Relaxed structures from a DFT study of interstitial Al in B4C (Cm)

They can include metastable forms and reference structures, such as a clean host or a free molecule. Learned potentials proposed many of the starting structures, and made any amorphous part.

A periodic cell (AlB96C24, net moment 1 μB), relaxed in r2SCAN with forces of up to 0.28 eV/Å left:
121
Lattice="-4.8622 0 8.8409 -8.7521 -5.594 -0.0004 8.7521 -5.594 0.0004" pbc="T T T"
B 0.01 -5.632 0.026
B 4.346 -2.79 0.03
B 0.857 -9.78 0.503
B 0.886 -7.068 0.53
B 5.092 -6.837 0.534
B 5.236 -4.194 0.523
B 0.87 -1.411 0.526
B -3.527 -6.986 0.553
B -3.452 -4.302 0.572
B 0.914 -4.207 0.556
B -2.003 -9.295 1.349
B 2.402 -6.527 1.336
B -6.369 -4.717 1.32
B 2.411 -4.713 1.349
B -1.95 -1.968 1.292
B -0.587 -10.293 1.418
B -2.006 -7.503 1.362
B 3.805 -7.545 1.407
B -6.374 -6.512 1.351
B -4.93 -3.755 1.421
B -4.957 -7.493 1.468
B -0.555 -6.544 1.454
B 3.808 -3.699 1.459
B -0.573 -0.921 1.46
B -0.538 -4.774 1.569
B -2.021 -3.884 1.599
B 0.941 -9.787 2.244
B -3.392 -1.397 2.239
B -3.44 -6.991 2.299
B 0.967 -7.041 2.271
B -3.485 -4.295 2.332
B 0.983 -4.19 2.303
B 5.326 -4.224 2.28
B 0.943 -1.432 2.276
B -2.556 -8.4 2.807
B -6.941 -5.604 2.782
B 1.858 -5.608 2.787
B -2.586 -2.833 2.833
B -4.355 -8.401 2.933
B -8.726 -5.598 2.901
B -4.342 -2.842 2.885
B 0.076 -5.636 2.954
C 1.081 -8.418 3.057
C 5.499 -5.619 3.079
C 1.071 -2.808 3.11
C -3.32 -5.659 3.16
B 4.157 -5.564 3.525
B -0.258 -8.406 3.557
B -4.666 -5.601 3.583
B -0.278 -2.789 3.586
C 2.821 -5.551 4.042
C -1.587 -8.386 4.086
C -6.01 -5.593 4.079
C -1.612 -2.784 4.099
B 1.969 -8.38 4.345
C -5.049 -2.807 4.336
B -6.811 -8.383 4.439
C -5.081 -8.377 4.419
B -11.162 -5.586 4.407
C -9.435 -5.588 4.399
B -2.419 -5.612 4.437
C -0.69 -5.588 4.412
B 2.88 -6.932 4.839
B -1.549 -9.745 4.95
B -5.94 -4.224 4.896
B -1.551 -4.155 4.949
B -1.541 -1.425 4.946
B -1.537 -7.035 4.963
B -5.944 -6.939 4.962
B 2.818 -4.222 4.962
B 1.415 -7.41 5.694
B -4.403 -3.704 5.705
B -4.37 -1.881 5.661
B -3.002 -10.266 5.845
B -4.439 -9.287 5.786
B -4.424 -7.48 5.785
B -8.798 -6.49 5.777
B -0.03 -6.463 5.764
B -8.797 -4.688 5.768
B -2.992 -4.697 5.846
B -0.045 -4.675 5.783
B -7.382 -3.663 5.785
B -2.978 -0.892 5.824
B -7.38 -7.472 5.87
B -2.985 -6.511 5.871
B 1.374 -3.692 5.874
B 2.998 -6.878 6.547
B -5.864 -4.183 6.626
B -1.485 -9.761 6.697
B -5.873 -6.952 6.716
B -1.458 -7.018 6.71
B -1.494 -4.167 6.701
B 2.865 -4.231 6.729
B -1.496 -1.419 6.691
B -4.938 -2.739 7.067
B -6.802 -2.599 7.095
B -4.984 -8.386 7.226
B -9.384 -5.602 7.221
B -0.594 -5.57 7.24
B -11.174 -5.592 7.31
B -2.396 -5.602 7.321
B -6.789 -8.393 7.351
C -1.312 -8.397 7.525
C 2.933 -5.613 7.493
C -1.399 -2.788 7.542
C -5.791 -5.521 7.564
B -2.64 -8.415 8.046
B -7.165 -5.633 8.033
B -2.747 -2.821 7.997
B 1.589 -6.083 8.093
C -4.011 -8.406 8.499
C -8.488 -5.665 8.533
C -4.1 -2.802 8.505
C -7.344 -2.009 8.474
C 0.279 -5.49 8.557
C -7.521 -8.392 8.834
C -11.903 -5.607 8.795
C -3.123 -5.615 8.812
B 3.832 -5.612 8.807
Al -6.031 -3.5 8.764
B -9.084 -2.821 8.79
